Relaxed structures: Pna21 MgSiN2(100) on Pmc21 ScAlN2(010) [wurtzite (10-10)]

1 cell of MgSiN2(100) on 2 of ScAlN2(010), with [001] along [001]; the film is strained by +3.1% and −0.8% in the plane and −1.2% along its normal. The learned potential PET-MAD placed the film on the substrate, for up to three pairs of terminations. DFT then relaxed up to 6 Å on each side of the interface, with the rest of the substrate held and the rest of the film rigid, and the same atoms of each slab alone.

The interface (16 Al, 14 Mg, 60 N, 16 Sc and 14 Si atoms), relaxed in r2SCAN+rVV10:
120
Lattice="0 4.9339 0 -6.6435 0 0 0 0 53.76" pbc="T T F"
Sc -3.328 4.903 6.949
Sc -0.006 4.903 6.949
N -3.328 2.862 6.974
N -0.006 2.862 6.974
Al -4.989 2.433 7.811
Al -1.668 2.433 7.811
N -4.989 0.511 7.956
N -1.667 0.511 7.956
N -4.988 2.97 9.626
N -1.666 2.97 9.626
Al -4.988 4.844 9.746
Al -1.666 4.844 9.746
N -3.326 0.309 10.651
N -0.005 0.309 10.651
Sc -3.325 2.473 10.698
Sc -0.004 2.473 10.698
Sc -3.322 0.003 12.767
Sc 0 0.003 12.767
N -3.322 2.775 12.815
N 0 2.775 12.815
Al -4.983 2.375 13.742
Al -1.661 2.375 13.742
N -4.983 0.497 13.861
N -1.661 0.497 13.861
N -4.983 2.964 15.513
N -1.661 2.964 15.513
Al -4.983 4.842 15.632
Al -1.661 4.842 15.632
N -3.322 0.308 16.559
N 0 0.308 16.559
Sc -3.322 2.47 16.607
Sc 0 2.47 16.607
Sc -3.322 0.003 18.683
Sc 0 0.003 18.683
N -3.322 2.775 18.73
N 0 2.775 18.73
Al -4.983 2.375 19.658
Al -1.661 2.375 19.658
N -4.983 0.497 19.777
N -1.661 0.497 19.777
N -4.983 2.964 21.429
N -1.661 2.964 21.429
Al -4.983 4.842 21.548
Al -1.661 4.842 21.548
N -3.322 0.308 22.475
N 0 0.308 22.475
Sc -3.322 2.47 22.523
Sc 0 2.47 22.523
Sc -6.636 0.011 24.608
N -6.639 2.778 24.647
N -3.309 2.78 24.616
Sc -3.312 4.931 24.58
Al -4.956 2.377 25.539
Al -1.671 2.376 25.562
N -4.95 0.5 25.685
N -1.675 0.496 25.686
N -4.92 2.974 27.294
N -1.711 2.966 27.333
Al -4.989 4.84 27.462
Al -1.635 4.837 27.464
N -6.636 0.329 28.262
Sc -6.619 2.44 28.321
Sc -3.342 2.487 28.429
N -3.276 0.289 28.551
N -6.489 2.818 30.331
Mg -6.642 4.93 30.289
Si -3.38 4.866 30.334
N -3.562 3.125 30.47
N -4.785 0.67 31.002
Si -5.038 2.391 31.145
N -1.917 0.353 31.232
Mg -1.666 2.467 31.208
N -5.17 2.829 32.843
Mg -4.984 0.01 32.94
Si -1.688 4.876 32.954
N -1.469 3.155 33.127
N -0.233 0.687 33.555
Si -0.002 2.412 33.706
Mg -3.337 2.478 33.778
N -3.119 0.376 33.886
N -6.441 2.84 35.396
Mg -0.024 0.023 35.529
Si -3.333 4.88 35.58
N -3.548 3.156 35.709
N -4.789 0.686 36.177
Si -4.998 2.413 36.307
Mg -1.663 2.488 36.353
N -1.885 0.377 36.487
N -5.208 2.844 37.997
Mg -4.984 0.019 38.131
Si -1.677 4.88 38.178
N -1.468 3.153 38.307
N -0.224 0.689 38.776
Si -0.011 2.413 38.904
Mg -3.347 2.49 38.956
N -3.119 0.373 39.088
N -6.441 2.84 40.595
Mg -0.024 0.023 40.728
Si -3.333 4.88 40.779
N -3.548 3.156 40.907
N -4.789 0.686 41.376
Si -4.998 2.413 41.506
Mg -1.663 2.488 41.552
N -1.885 0.377 41.686
N -5.219 2.841 43.209
Mg -4.995 0.023 43.345
Si -1.686 4.892 43.377
N -1.458 3.162 43.489
N -0.228 0.686 43.973
Si -0.039 2.398 44.081
Mg -3.305 2.492 44.069
N -3.143 0.358 44.248
N -6.473 2.851 45.82
Mg -0.072 0.017 46.009
Si -3.253 4.918 46.01
N -3.535 3.164 46.08
Si -4.941 2.3 46.298
N -4.802 0.674 46.475
N -1.854 0.382 46.841
Mg -1.73 2.411 46.788

The strained slab of Pna21 MgSiN2(100) alone (14 Mg, 28 N and 14 Si atoms), relaxed in r2SCAN+rVV10:
56
Lattice="0 4.9339 0 -6.6435 0 0 0 0 30.24" pbc="T T F"
N -6.48 2.856 6.821
Mg -6.612 4.887 6.864
N -3.529 3.145 7.187
Si -3.393 4.769 7.366
N -4.801 0.699 7.575
Si -5.077 2.452 7.647
Mg -1.619 2.487 7.646
N -1.863 0.394 7.846
N -5.187 2.825 9.409
Mg -5.031 0.017 9.582
Si -1.651 4.866 9.578
N -1.459 3.151 9.684
N -0.228 0.691 10.17
Si -0.001 2.421 10.278
Mg -3.336 2.493 10.312
N -3.117 0.372 10.452
N -6.441 2.839 11.974
Mg -0.024 0.022 12.107
Si -3.332 4.88 12.158
N -3.547 3.156 12.287
N -4.789 0.686 12.755
Si -4.998 2.412 12.885
Mg -1.663 2.487 12.931
N -1.885 0.376 13.065
N -5.208 2.843 14.575
Mg -4.983 0.018 14.709
Si -1.676 4.879 14.756
N -1.468 3.152 14.885
N -0.224 0.688 15.354
Si -0.011 2.412 15.482
Mg -3.346 2.49 15.534
N -3.119 0.372 15.666
N -6.441 2.839 17.173
Mg -0.024 0.022 17.306
Si -3.332 4.88 17.357
N -3.547 3.156 17.485
N -4.789 0.686 17.954
Si -4.998 2.412 18.084
Mg -1.663 2.487 18.13
N -1.885 0.376 18.264
N -5.218 2.84 19.787
Mg -4.995 0.022 19.923
Si -1.686 4.891 19.955
N -1.458 3.161 20.067
N -0.228 0.685 20.551
Mg -3.305 2.491 20.647
Si -0.038 2.397 20.659
N -3.143 0.357 20.826
N -6.473 2.851 22.398
Mg -0.071 0.016 22.587
Si -3.253 4.917 22.588
N -3.535 3.163 22.657
Si -4.941 2.299 22.876
N -4.802 0.674 23.053
N -1.854 0.381 23.419
Mg -1.73 2.41 23.366
